Relaxed point defects in SrCaGa4O8 (P21/c)

Each is one defect in a periodic cell, named by the atoms that it adds and removes. Nearby atoms may have rearranged, and its site needn't be the most stable one. Unless it was free, the lattice is the bulk crystal's, which may come from another functional.

O in place of one Ca atom (Ca7Ga32O65Sr8, charge +4, atomic moments summing to 1.7 μB), loosely relaxed in r2SCAN:
112
Lattice="8.1509 -8.8885 0.4949 -8.1509 -8.8885 -0.4949 7.8795 0 -10.1745" pbc="T T T"
O 5.45 -13.846 -9.969
O 5.665 -5.181 -9.888
O 6.141 -8.289 -9.836
O 6.749 -2.324 -9.565
O 6.801 -11.097 -9.534
O 3.861 -10.44 -9.529
O 8.442 -15.231 -9.389
Ga 2.12 -9.745 -9.285
O 14.142 -8.288 -9.298
O 8.297 -13.855 -9.047
Ga 6.531 -12.806 -8.986
O 11.986 -10.466 -9.032
Ga 5.546 -9.85 -9.018
Ga 9.992 -12.836 -8.787
Ga 10.255 -9.786 -8.838
Ca 7.883 -7.088 -8.819
Sr 4.136 -6.821 -8.783
Ga 6.552 -3.992 -8.818
Ga 9.685 -3.899 -8.689
Ga 13.716 -9.903 -8.568
Sr 12.269 -6.756 -8.479
O 1.408 -11.145 -8.32
O 2.182 -8.225 -8.286
O 8.143 -4.826 -8.319
O 2.8 -13.698 -8.146
O 2.752 -4.91 -8.06
O 10.171 -8.158 -7.963
O 9.547 -11.26 -7.945
O 5.141 -9.482 -7.255
O 5.231 -0.73 -7.264
O 6.301 -12.618 -7.164
O 6.095 -6.718 -7.182
O 5.838 -3.695 -7.115
O 5.64 -15.613 -7.038
Sr 3.559 -11.262 -6.872
O -0.415 -9.086 -6.856
Sr 3.602 -2.488 -6.858
Ga -2.092 -8.327 -6.759
Ca -0.351 -11.374 -6.748
Ga 1.264 -8.354 -6.725
O 7.863 -8.958 -6.65
Ga 2.088 -14.123 -6.538
Ga 2.13 -5.344 -6.379
Ga 6.169 -8.343 -6.274
Ga 5.885 -14.085 -6.174
Ca 8.016 -11.237 -6.181
Ga 9.556 -8.373 -6.224
Ga 5.699 -5.264 -6.167
O 1.121 -6.744 -5.855
O 1.343 -12.659 -5.734
O 1.427 -3.794 -5.658
O 3.95 -13.774 -5.607
O 2.074 -9.644 -5.639
O 3.881 -5.523 -5.618
O 9.622 -6.759 -5.344
O 10.279 -9.698 -5.17
O -2.468 -8.144 -4.965
O -1.425 -11.044 -4.691
O 3.928 -12.641 -4.622
O 4.02 -3.481 -4.598
O 6.497 -14.007 -4.46
O 5.913 -8.048 -4.479
O 6.504 -5.089 -4.525
O 6.549 -11.01 -4.356
Ga 1.988 -12.563 -4.04
Ga 2.216 -3.676 -3.99
Ga -1.617 -9.384 -3.935
Ga 1.72 -9.44 -3.865
Ca -0.048 -6.449 -3.846
Ga 5.735 -3.594 -3.758
Ga 5.848 -12.498 -3.663
Ca 8.056 -6.559 -3.569
Sr 4.222 -15.314 -3.407
Ga 9.981 -9.45 -3.367
Ga 6.606 -9.409 -3.45
O 0.065 -8.782 -3.39
Sr 4.292 -6.477 -3.302
O 1.82 -14.146 -3.111
O 2.021 -5.26 -3.068
O 1.844 -11.111 -2.992
O 8.291 -8.82 -3.045
O 1.921 -2.197 -2.967
O 2.849 -8.418 -2.861
O 2.751 -17.137 -2.819
O -1.882 -6.628 -2.359
O -2.328 -9.64 -2.215
O 5.043 -12.876 -2.088
O 5.078 -4.094 -2.125
O -0.332 -4.182 -1.955
O 6.522 -6.613 -1.813
Sr -4.35 -11.1 -1.705
O 5.976 -9.666 -1.728
O -0.322 -12.814 -1.643
Ga -5.82 -7.956 -1.556
Ga -1.859 -13.837 -1.527
Ga -1.943 -4.972 -1.498
Ga 1.296 -13.602 -1.419
Ca -0.122 -10.512 -1.399
Ga 1.264 -4.965 -1.382
Sr 3.803 -10.872 -1.332
Ga -2.502 -8.017 -1.33
Ca 0.06 -1.913 -1.333
Ga 2.34 -7.924 -1.148
Ga 5.82 -8.027 -0.86
O -4.213 -7.372 -0.943
O -6.425 -9.506 -0.818
O 4.053 -7.397 -0.682
O 1.114 -6.648 -0.663
O 1.03 -15.361 -0.62
O 2.5 -12.743 -0.37
O 1.732 -9.507 -0.366
O 2.024 -3.681 -0.315

O in place of one Ca atom (Ca7Ga32O65Sr8, charge -2), loosely relaxed in r2SCAN:
112
Lattice="8.1509 -8.8885 0.4949 -8.1509 -8.8885 -0.4949 7.8795 0 -10.1745" pbc="T T T"
O 5.548 -13.917 -9.872
O 6.178 -8.289 -9.808
O 5.627 -5.145 -9.836
O 3.894 -10.395 -9.707
O 6.747 -11.183 -9.481
O 6.729 -2.275 -9.505
O 14.264 -8.287 -9.387
O 12.03 -10.29 -9.274
Ga 2.173 -9.796 -9.297
Ga 5.535 -9.886 -9.054
Ga 10.327 -9.708 -8.838
Ca 7.962 -7.08 -8.835
Ga 6.579 -3.96 -8.797
Ga 6.498 -12.875 -8.716
Sr 4.135 -6.836 -8.744
Ga 9.82 -3.974 -8.68
Ga 9.718 -12.743 -8.614
Ga 13.695 -9.822 -8.584
O 8.189 -4.808 -8.495
Sr 12.359 -6.834 -8.375
O 1.518 -11.22 -8.313
O 2.204 -8.285 -8.276
O 2.778 -4.871 -8.163
O 2.776 -13.844 -8.073
O 8.111 -13.299 -7.977
O 10.08 -8.091 -7.934
O 9.771 -11.071 -7.757
O 5.031 -9.386 -7.348
O 6.266 -6.729 -7.192
O 5.902 -15.54 -7.107
O 5.93 -3.704 -7.053
O 5.685 -12.535 -7.04
O -0.431 -9.159 -7.026
O 13.159 -9.395 -6.863
Ga -2.034 -8.304 -6.85
Sr 3.576 -11.244 -6.695
Ga 1.202 -8.383 -6.746
Sr 3.653 -2.432 -6.742
Ca -0.155 -11.376 -6.615
O 7.788 -9.191 -6.593
Ga 2.21 -5.399 -6.477
Ga 2.177 -14.261 -6.38
Ca 7.937 -11.541 -6.279
Ga 6.163 -8.38 -6.321
Ga 9.413 -8.412 -6.196
Ga 5.67 -5.32 -6.164
Ga 5.496 -14.118 -6.086
O 1.105 -6.745 -5.922
O 3.909 -5.838 -5.841
O 1.539 -3.84 -5.699
O 1.478 -12.701 -5.62
O 1.95 -9.695 -5.64
O 3.763 -14.367 -5.45
O 9.212 -6.741 -5.438
O 10.382 -9.579 -5.163
O -2.337 -8.117 -5.016
O -1.351 -11.058 -4.652
O 5.737 -8.209 -4.551
O 6.367 -5.081 -4.47
O 6.34 -13.922 -4.438
O 3.978 -3.055 -4.36
O 4.002 -11.693 -4.231
O 6.88 -11.095 -4.211
Ga 2.329 -12.482 -3.989
Ga -1.53 -9.374 -3.953
Ca -0.114 -6.372 -4.004
Ga 2.236 -3.613 -4.007
Ga 1.694 -9.475 -3.855
Ga 5.657 -12.354 -3.701
Ga 5.653 -3.528 -3.725
Ga 6.686 -9.405 -3.532
O 0.099 -8.632 -3.484
Sr 4.243 -6.522 -3.451
Ga 9.97 -9.457 -3.386
Sr 4.284 -15.406 -3.316
O -5.119 -8.596 -3.298
Ca 8.128 -6.328 -3.343
O 8.328 -8.637 -3.231
O 1.982 -5.221 -3.1
O 2.127 -14.039 -2.995
O 1.604 -11.111 -2.953
O 1.624 -2.206 -2.987
O 2.865 -8.482 -2.841
O -1.77 -6.607 -2.297
O -2.203 -9.644 -2.214
O 5.103 -12.878 -2
O 5.088 -4.007 -2.038
Sr -4.413 -10.97 -1.907
O 6.257 -6.602 -1.912
O -0.307 -13.076 -1.83
O 5.998 -9.656 -1.804
O 0.709 -16.128 -1.652
O -0.274 -4.084 -1.668
Ga -5.806 -8.042 -1.631
Ga -1.927 -13.876 -1.468
Sr 3.726 -10.89 -1.461
Ga -1.882 -4.944 -1.441
Ga 1.335 -4.932 -1.355
Ga 1.347 -13.708 -1.344
Ca -0.059 -10.779 -1.313
Ga -2.419 -8.032 -1.315
Ca -0.071 -1.777 -1.324
Ga 2.311 -7.939 -1.155
O -4.164 -7.423 -1.007
Ga 5.75 -8.041 -0.887
O -6.394 -9.599 -0.817
O 1.105 -6.638 -0.707
O 3.985 -7.448 -0.575
O 1.222 -15.321 -0.411
O 1.635 -9.464 -0.32
O 2.337 -3.831 -0.288
O 2.09 -12.457 -0.239

O in place of one Ca atom (Ca7Ga32O65Sr8, charge -4), loosely relaxed in r2SCAN:
112
Lattice="8.1509 -8.8885 0.4949 -8.1509 -8.8885 -0.4949 7.8795 0 -10.1745" pbc="T T T"
O 5.655 -5.157 -9.881
O 10.171 -14.562 -9.805
O 5.614 -13.985 -9.848
O 3.851 -10.422 -9.752
O 6.149 -8.311 -9.819
O 6.688 -11.223 -9.463
O 6.694 -2.324 -9.515
O 12.012 -10.193 -9.39
O 14.281 -8.338 -9.403
Ga 2.138 -9.808 -9.346
Ga 5.487 -9.903 -9.085
Sr 3.858 -6.671 -9.068
Ga 9.807 -12.955 -8.775
Ga 10.283 -9.757 -8.842
Ca 7.887 -7.135 -8.798
Ga 6.547 -4.001 -8.775
Ga 6.547 -12.919 -8.687
Ga 9.793 -3.989 -8.673
Ga 13.659 -9.863 -8.616
O 8.165 -4.826 -8.431
O 1.481 -11.222 -8.333
O 2.181 -8.316 -8.307
Sr 12.376 -6.859 -8.337
O 2.759 -13.855 -8.08
O 2.924 -4.666 -7.952
O 8.165 -13.266 -7.929
O 10.117 -8.11 -7.916
O 9.824 -11.153 -7.805
O 5.032 -9.512 -7.35
O 6.071 -6.714 -7.221
O 6.011 -15.615 -7.123
O 5.662 -12.62 -7.041
O -0.41 -9.226 -6.954
O 5.907 -3.717 -7.038
O 13.158 -9.461 -6.884
Ga -2.033 -8.382 -6.852
Ga 1.215 -8.389 -6.757
Ca -0.196 -11.471 -6.651
Sr 3.561 -11.286 -6.72
O 7.736 -9.069 -6.74
Sr 3.605 -2.473 -6.713
Ga 2.186 -14.29 -6.369
Ca 8.015 -11.49 -6.353
Ga 6.058 -8.376 -6.373
Ga 2.209 -5.351 -6.421
Ga 9.372 -8.39 -6.211
Ga 5.523 -14.205 -6.104
Ga 5.58 -5.325 -6.128
O 1.094 -6.726 -5.98
O 3.794 -14.602 -5.559
O 1.517 -12.702 -5.64
O 2.094 -9.599 -5.647
O 3.844 -5.658 -5.577
O 1.446 -3.858 -5.584
O 9.186 -6.739 -5.414
O 10.209 -9.675 -5.201
O -2.463 -8.247 -5.052
O -1.319 -11.101 -4.681
O 5.624 -8.253 -4.598
O 6.369 -5.087 -4.46
O 6.294 -13.97 -4.429
O 3.979 -11.723 -4.279
O 6.834 -11.095 -4.282
O 3.976 -2.952 -4.243
Ga 2.272 -12.428 -3.96
Ga -1.483 -9.4 -4.009
Ca -0.058 -6.257 -4.033
Ga 2.26 -3.624 -3.958
Ga 1.698 -9.377 -3.89
Ga 5.631 -12.366 -3.749
O 0.097 -8.502 -3.704
Ga 5.666 -3.54 -3.697
Ga 6.6 -9.417 -3.57
Ga 9.868 -9.502 -3.407
O -5.213 -8.637 -3.366
Sr 4.274 -6.526 -3.355
Sr 4.251 -15.466 -3.313
O 8.237 -8.673 -3.25
Ca 8.232 -6.333 -3.166
O 2.262 -13.941 -2.966
O 1.544 -11.008 -3.032
O 2.032 -5.23 -3.041
O 1.568 -2.233 -2.964
O 2.828 -8.441 -2.78
O -2.095 -9.686 -2.259
O -1.72 -6.613 -2.325
O 5.144 -12.838 -2.012
Sr -4.404 -10.895 -1.971
O 5.137 -4.007 -1.99
O 6.275 -6.655 -1.89
O -0.217 -13.224 -1.836
O 5.923 -9.667 -1.832
Ga -5.878 -7.974 -1.691
O -0.263 -4.088 -1.725
O 0.926 -15.762 -1.6
Ga -1.857 -13.915 -1.45
Sr 3.647 -10.937 -1.499
Ga -1.865 -4.95 -1.484
Ga -2.332 -8.081 -1.369
Ga 1.335 -4.912 -1.331
Ca -0.109 -1.782 -1.342
Ga 1.458 -13.956 -1.187
Ca 0.061 -10.988 -1.209
O -4.112 -7.594 -1.192
Ga 2.294 -7.898 -1.086
O -6.449 -9.557 -0.857
Ga 5.703 -8.072 -0.876
O 3.979 -7.367 -0.562
O 1.091 -6.589 -0.633
O 1.838 -12.176 -0.35
O 1.544 -9.368 -0.269
O 2.298 -3.771 -0.276

O in place of one Ca atom (Ca7Ga32O65Sr8, charge +3, atomic moments summing to 0.9 μB), loosely relaxed in r2SCAN:
112
Lattice="8.1509 -8.8885 0.4949 -8.1509 -8.8885 -0.4949 7.8795 0 -10.1745" pbc="T T T"
O 5.47 -13.87 -9.949
O 5.653 -5.195 -9.877
O 6.16 -8.295 -9.843
O 3.862 -10.441 -9.56
O 6.8 -11.105 -9.542
O 6.727 -2.335 -9.534
O 8.428 -15.233 -9.381
Ga 2.124 -9.75 -9.288
O 14.163 -8.307 -9.306
O 11.971 -10.468 -9.072
O 8.308 -13.853 -9.04
Ga 6.553 -12.815 -8.982
Ga 5.548 -9.856 -9.036
Ga 10.01 -12.834 -8.792
Ga 10.248 -9.787 -8.843
Ca 7.907 -7.082 -8.844
Ga 6.535 -4.009 -8.796
Sr 4.158 -6.849 -8.698
Ga 9.697 -3.899 -8.7
Ga 13.688 -9.906 -8.565
Sr 12.287 -6.782 -8.465
O 1.424 -11.155 -8.315
O 2.174 -8.24 -8.276
O 8.15 -4.814 -8.338
O 2.803 -13.715 -8.154
O 2.764 -4.91 -8.075
O 10.159 -8.161 -7.958
O 9.545 -11.26 -7.948
O 5.121 -9.442 -7.284
O 5.151 -0.687 -7.281
O 6.322 -12.614 -7.156
O 6.224 -6.71 -7.188
O 5.816 -3.722 -7.095
O 5.644 -15.609 -7.021
Sr 3.555 -11.235 -6.864
O -0.432 -9.119 -6.883
Ga -2.092 -8.344 -6.773
Sr 3.603 -2.49 -6.815
Ca -0.353 -11.395 -6.735
Ga 1.23 -8.357 -6.723
O 7.864 -9.017 -6.641
Ga 2.1 -14.132 -6.543
Ga 2.186 -5.408 -6.375
Ga 6.189 -8.34 -6.292
Ga 5.903 -14.08 -6.168
Ga 9.539 -8.385 -6.218
Ga 5.616 -5.311 -6.165
Ca 8.068 -11.274 -6.143
O 1.015 -6.725 -5.909
O 3.877 -5.858 -5.759
O 1.344 -12.674 -5.737
O 1.508 -3.825 -5.667
O 3.957 -13.767 -5.607
O 2.073 -9.635 -5.641
O 9.623 -6.764 -5.345
O 10.239 -9.709 -5.149
O -2.459 -8.163 -4.972
O 3.925 -12.632 -4.622
O -1.299 -11.067 -4.615
O 5.942 -8.048 -4.492
O 6.41 -5.069 -4.517
O 4.03 -3.159 -4.49
O 6.489 -13.997 -4.446
O 6.566 -11.009 -4.342
Ga 1.979 -12.562 -4.041
Ga 2.296 -3.626 -4.001
Ga -1.587 -9.385 -3.937
Ga 1.722 -9.429 -3.872
Ca -0.036 -6.417 -3.849
Ga 5.687 -3.53 -3.759
Ga 5.842 -12.488 -3.648
Ca 8.006 -6.518 -3.605
Sr 4.222 -15.338 -3.423
Ga 6.63 -9.396 -3.449
O 0.081 -8.745 -3.382
Sr 4.293 -6.47 -3.36
Ga 9.961 -9.452 -3.341
O -5.365 -8.292 -3.28
O 1.816 -14.148 -3.116
O 2.052 -5.225 -3.089
O 1.838 -11.106 -3.002
O 8.295 -8.753 -3.042
O 1.789 -2.201 -2.951
O 2.87 -8.431 -2.865
O -1.901 -6.624 -2.363
O -2.318 -9.629 -2.219
O 5.038 -12.871 -2.075
O 5.073 -4.079 -2.107
O -0.341 -4.19 -1.942
Sr -4.377 -11.058 -1.775
O 6.515 -6.61 -1.817
O 5.981 -9.665 -1.737
O -0.327 -12.826 -1.631
Ga -1.878 -13.836 -1.524
Ga -5.82 -7.95 -1.532
Ga -1.951 -4.977 -1.483
Ga 1.288 -13.616 -1.417
Sr 3.792 -10.857 -1.35
Ca -0.127 -10.522 -1.413
Ga 1.285 -4.937 -1.409
Ga -2.509 -8.013 -1.322
Ca 0.03 -1.916 -1.304
Ga 2.35 -7.911 -1.163
Ga 5.82 -8.025 -0.86
O -4.215 -7.387 -0.892
O -6.445 -9.503 -0.809
O 4.056 -7.396 -0.672
O 1.126 -6.626 -0.697
O 1.037 -15.364 -0.62
O 2.481 -12.722 -0.385
O 1.717 -9.485 -0.369
O 2.04 -3.666 -0.323

O in place of one Ca atom (Ca7Ga32O65Sr8, charge -1, atomic moments summing to 0.9 μB), loosely relaxed in r2SCAN:
112
Lattice="8.1509 -8.8885 0.4949 -8.1509 -8.8885 -0.4949 7.8795 0 -10.1745" pbc="T T T"
O 5.556 -13.922 -9.862
O 6.181 -8.297 -9.824
O 5.621 -5.169 -9.835
O 3.871 -10.367 -9.727
O 6.73 -11.149 -9.498
O 6.714 -2.301 -9.506
O 14.317 -8.297 -9.402
O 12.054 -10.192 -9.332
Ga 2.148 -9.812 -9.269
Ga 5.513 -9.874 -9.051
Ga 10.342 -9.71 -8.844
Ca 7.958 -7.08 -8.838
Ga 6.558 -3.979 -8.786
Ga 6.509 -12.844 -8.742
Sr 4.146 -6.854 -8.698
Ga 9.794 -3.993 -8.674
Ga 9.767 -12.759 -8.602
Ga 13.716 -9.818 -8.586
O 8.17 -4.821 -8.473
Sr 12.368 -6.853 -8.387
O 1.508 -11.238 -8.302
O 2.175 -8.292 -8.273
O 2.786 -13.852 -8.101
O 8.131 -13.305 -8.055
O 2.794 -4.894 -8.123
O 10.072 -8.096 -7.947
O 9.823 -11.085 -7.759
O 5.011 -9.363 -7.351
O 6.263 -6.735 -7.182
O 5.895 -15.548 -7.11
O 5.716 -12.521 -7.053
O -0.437 -9.164 -7.002
O 5.912 -3.713 -7.046
O 13.168 -9.398 -6.87
Ga -2.038 -8.3 -6.849
Sr 3.579 -11.244 -6.703
Ga 1.197 -8.392 -6.727
Sr 3.665 -2.428 -6.709
Ca -0.172 -11.388 -6.614
O 7.787 -9.206 -6.588
Ga 2.187 -14.267 -6.411
Ga 2.218 -5.41 -6.438
Ca 7.959 -11.547 -6.281
Ga 6.165 -8.386 -6.315
Ga 9.416 -8.419 -6.215
Ga 5.659 -5.327 -6.159
Ga 5.505 -14.106 -6.108
O 1.106 -6.756 -5.895
O 3.911 -5.843 -5.793
O 1.548 -3.837 -5.688
O 1.469 -12.717 -5.639
O 1.938 -9.71 -5.619
O 3.77 -14.37 -5.479
O 9.213 -6.742 -5.473
O 10.372 -9.576 -5.156
O -2.354 -8.119 -5.012
O -1.351 -11.068 -4.631
O 6.347 -13.924 -4.454
O 5.773 -8.185 -4.54
O 6.364 -5.081 -4.467
O 4.012 -11.703 -4.256
O 3.97 -3.025 -4.316
O 6.898 -11.093 -4.206
Ga 2.338 -12.478 -4.026
Ga -1.561 -9.378 -3.954
Ca -0.119 -6.384 -3.982
Ga 2.23 -3.614 -3.993
Ga 1.681 -9.497 -3.832
Ga 5.671 -12.356 -3.71
Ga 5.646 -3.532 -3.722
Ga 6.698 -9.405 -3.527
Ca 8.102 -6.324 -3.47
Ga 9.937 -9.466 -3.392
O 0.075 -8.683 -3.411
Sr 4.259 -6.523 -3.407
Sr 4.283 -15.372 -3.338
O -5.191 -8.522 -3.307
O 8.325 -8.614 -3.186
O 1.993 -5.222 -3.093
O 2.069 -14.038 -3.027
O 1.622 -2.199 -2.972
O 1.605 -11.148 -2.931
O 2.867 -8.504 -2.837
O -1.804 -6.617 -2.307
O -2.286 -9.632 -2.228
O 5.08 -4.085 -2.051
O 5.09 -12.892 -2.021
Sr -4.413 -11.064 -1.898
O 6.401 -6.622 -1.852
O 6.002 -9.661 -1.809
O -0.334 -12.954 -1.734
O -0.296 -4.126 -1.712
O 0.728 -16.044 -1.591
Ga -5.709 -8.151 -1.589
Sr 3.747 -10.877 -1.478
Ga -1.909 -13.877 -1.448
Ga 1.354 -13.499 -1.419
Ga -1.914 -4.957 -1.443
Ga 1.318 -4.952 -1.361
Ca -0.13 -10.626 -1.339
Ga -2.439 -8.026 -1.312
Ca -0.097 -1.848 -1.326
Ga 2.33 -7.941 -1.151
O -4.18 -7.398 -0.958
Ga 5.752 -8.061 -0.882
O -6.443 -9.604 -0.798
O 1.109 -6.653 -0.707
O 4.017 -7.386 -0.642
O 1.252 -15.28 -0.546
O 1.646 -9.466 -0.326
O 2.274 -3.815 -0.288
O 2.255 -12.526 -0.215

O in place of one Ca atom (Ca7Ga32O65Sr8, charge -3, atomic moments summing to 0.9 μB), relaxed in r2SCAN:
112
Lattice="8.1509 -8.8885 0.4949 -8.1509 -8.8885 -0.4949 7.8795 0 -10.1745" pbc="T T T"
O 10.344 -14.302 -9.931
O 5.634 -5.139 -9.87
O 5.585 -13.957 -9.844
O 6.124 -8.29 -9.812
O 3.844 -10.426 -9.729
O 6.699 -11.191 -9.475
O 6.706 -2.314 -9.51
O 12.029 -10.23 -9.375
Ga 2.128 -9.793 -9.353
O 14.269 -8.318 -9.384
Ga 5.48 -9.89 -9.074
Sr 3.957 -6.694 -8.968
Ga 10.316 -9.749 -8.854
Ca 7.894 -7.125 -8.806
Ga 6.555 -3.99 -8.774
Ga 6.529 -12.885 -8.704
Ga 9.798 -12.866 -8.671
Ga 9.792 -3.98 -8.677
Ga 13.672 -9.856 -8.601
O 8.168 -4.834 -8.471
O 2.137 -8.265 -8.351
Sr 12.358 -6.844 -8.357
O 1.472 -11.21 -8.344
O 2.755 -13.847 -8.081
O 8.15 -13.278 -7.962
O 10.095 -8.115 -7.941
O 2.891 -4.71 -7.944
O 9.82 -11.128 -7.791
O 4.995 -9.459 -7.351
O 6.102 -6.722 -7.221
O 5.972 -15.593 -7.131
O 5.684 -12.58 -7.04
O -0.438 -9.196 -6.987
O 5.922 -3.725 -7.028
O 13.138 -9.447 -6.878
Ga -2.056 -8.356 -6.855
Ga 1.192 -8.38 -6.781
Sr 3.555 -11.289 -6.736
O 7.736 -9.106 -6.719
Sr 3.628 -2.479 -6.699
Ca -0.184 -11.425 -6.637
Ga 2.176 -14.286 -6.376
Ga 6.075 -8.381 -6.359
Ga 2.221 -5.377 -6.378
Ca 8.001 -11.504 -6.315
Ga 9.375 -8.408 -6.226
Ga 5.516 -14.175 -6.116
Ga 5.62 -5.334 -6.115
O 1.094 -6.743 -5.948
O 1.503 -12.696 -5.661
O 2.022 -9.636 -5.675
O 3.877 -5.713 -5.603
O 1.464 -3.864 -5.585
O 3.787 -14.527 -5.543
O 9.201 -6.76 -5.417
O 10.215 -9.687 -5.211
O -2.449 -8.213 -5.044
O -1.322 -11.087 -4.66
O 5.681 -8.233 -4.577
O 6.3 -13.958 -4.442
O 6.397 -5.094 -4.446
O 3.979 -11.702 -4.276
O 6.848 -11.097 -4.263
O 3.983 -2.984 -4.255
Ga 2.275 -12.423 -3.995
Ga -1.511 -9.387 -3.992
Ca -0.087 -6.283 -4.008
Ga 1.681 -9.395 -3.905
Ga 2.263 -3.639 -3.948
Ga 5.63 -12.365 -3.752
Ga 5.676 -3.545 -3.701
Ga 6.629 -9.42 -3.553
O 0.084 -8.531 -3.635
Ga 9.892 -9.526 -3.419
O -5.186 -8.637 -3.387
Sr 4.246 -15.439 -3.335
Sr 4.281 -6.532 -3.35
O 8.27 -8.693 -3.193
Ca 8.219 -6.38 -3.199
O 2.209 -13.959 -3.025
O 1.547 -11.028 -3.026
O 2.03 -5.251 -3.044
O 1.588 -2.242 -2.96
O 2.841 -8.466 -2.818
O -1.79 -6.618 -2.317
O -2.129 -9.684 -2.237
O 5.128 -12.839 -2.021
O 5.145 -4.019 -1.997
Sr -4.405 -10.95 -1.945
O 6.301 -6.653 -1.87
O -0.231 -13.175 -1.769
O 5.94 -9.668 -1.822
Ga -5.877 -8.047 -1.732
O -0.268 -4.129 -1.728
O 0.952 -15.755 -1.521
Sr 3.684 -10.893 -1.529
Ga -1.891 -4.949 -1.476
Ga -1.87 -13.915 -1.44
Ga -2.396 -8.078 -1.353
Ca -0.112 -1.824 -1.356
Ga 1.42 -13.946 -1.291
Ca 0 -10.922 -1.264
Ga 1.331 -4.954 -1.327
Ga 2.293 -7.935 -1.126
O -4.178 -7.6 -1.099
O -6.458 -9.599 -0.875
Ga 5.716 -8.075 -0.866
O 1.078 -6.646 -0.661
O 3.975 -7.401 -0.585
O 1.919 -12.235 -0.323
O 1.599 -9.451 -0.315
O 2.31 -3.817 -0.283

O in place of one Ga atom (Ca8Ga31O65Sr8, charge +1), loosely relaxed in r2SCAN:
112
Lattice="8.1509 -8.8885 0.4949 -8.1509 -8.8885 -0.4949 7.8795 0 -10.1745" pbc="T T T"
O 5.644 -14.017 -9.893
O 5.602 -5.163 -9.885
O 6.185 -8.277 -9.815
O 3.794 -10.328 -9.607
O 6.725 -2.347 -9.627
O 6.7 -11.117 -9.492
Ga 2.054 -9.666 -9.354
O 14.354 -8.234 -9.277
Ga 5.488 -9.824 -9.037
Ca 7.927 -15.807 -8.881
O 12.082 -10.253 -8.948
Ga 6.506 -12.808 -8.818
Ga 10.297 -9.721 -8.766
O 1.855 -7.933 -8.751
Ca 7.948 -7.049 -8.816
Ga 6.524 -3.992 -8.808
Ga 9.769 -12.787 -8.682
Sr 4.165 -6.848 -8.73
Ga 9.698 -3.843 -8.722
Ga 13.843 -9.85 -8.542
O 8.15 -4.791 -8.504
O 1.37 -11.07 -8.374
Sr 12.222 -6.709 -8.367
O 8.133 -13.563 -8.35
O 2.737 -13.654 -8.146
O 2.782 -4.872 -8.128
O 10.074 -8.1 -7.901
O 9.687 -11.154 -7.78
O 4.974 -9.322 -7.328
O 6.141 -15.55 -7.233
O 6.291 -6.746 -7.177
O 5.7 -0.795 -7.168
O 5.774 -12.544 -7.108
O -0.087 -8.756 -7.053
O 5.84 -3.761 -7.09
Sr 3.525 -11.243 -6.829
Sr 3.734 -2.351 -6.826
Ga -1.98 -8.191 -6.742
O 1.146 -8.184 -6.703
Ca -0.165 -11.242 -6.614
Ga 2.153 -14.243 -6.477
O 7.78 -9.239 -6.53
Ga 2.302 -5.444 -6.465
Ga 6.163 -8.382 -6.288
Ga 5.503 -14.128 -6.193
Ca 7.919 -11.544 -6.207
Ga 9.384 -8.4 -6.172
Ga 5.638 -5.355 -6.17
O 0.925 -6.898 -6.14
O 3.813 -14.805 -5.86
O 3.9 -6.079 -5.876
O 1.457 -12.694 -5.691
O 1.758 -9.879 -5.576
O 1.353 -4.123 -5.613
O 9.142 -6.695 -5.534
O 10.413 -9.558 -5.171
O -2.229 -8.044 -4.965
O -1.421 -10.997 -4.687
O 3.962 -3.286 -4.574
O 6.297 -13.948 -4.528
O 3.982 -11.997 -4.5
O 5.842 -8.16 -4.494
O 6.328 -5.084 -4.479
O 6.855 -11.087 -4.167
Ga 2.245 -12.458 -4.021
Ga 2.245 -3.702 -4.019
Ga -1.512 -9.356 -3.876
Ca -0.188 -6.296 -3.893
Ga 5.63 -12.377 -3.754
Ga 1.705 -9.439 -3.805
Ga 5.619 -3.512 -3.778
Ga 6.713 -9.399 -3.459
Ca 8.069 -6.354 -3.516
Sr 4.215 -15.329 -3.436
Ga 9.992 -9.444 -3.386
O 0.113 -8.603 -3.404
Sr 4.312 -6.514 -3.407
O -5.194 -8.457 -3.298
O 1.999 -14.073 -3.125
O 8.361 -8.639 -3.125
O 2.058 -5.298 -3.081
O 1.738 -2.229 -3.05
O 1.699 -11.089 -2.913
O 2.913 -8.463 -2.834
O -1.879 -6.626 -2.352
O -2.229 -9.646 -2.186
O 5.069 -12.864 -2.056
O 5.089 -3.975 -2.062
O -0.286 -4.273 -1.915
Sr -4.421 -10.936 -1.84
O 6.408 -6.602 -1.841
O -0.276 -12.955 -1.702
O 6.05 -9.646 -1.711
Ga -5.832 -7.929 -1.625
Ga -1.88 -13.821 -1.511
Ga -1.945 -4.965 -1.489
Ga 1.346 -13.78 -1.392
Ga 1.339 -4.99 -1.373
Ca 0.013 -1.988 -1.416
Sr 3.789 -10.92 -1.291
Ca -0.05 -10.694 -1.301
Ga -2.459 -8.021 -1.306
Ga 2.384 -7.962 -1.128
O -6.495 -9.522 -0.912
O -4.184 -7.469 -0.923
Ga 5.822 -8.024 -0.83
O 1.114 -15.489 -0.744
O 1.199 -6.661 -0.638
O 4.063 -7.492 -0.513
O 2.127 -3.679 -0.354
O 2.267 -12.629 -0.286
O 1.755 -9.523 -0.305
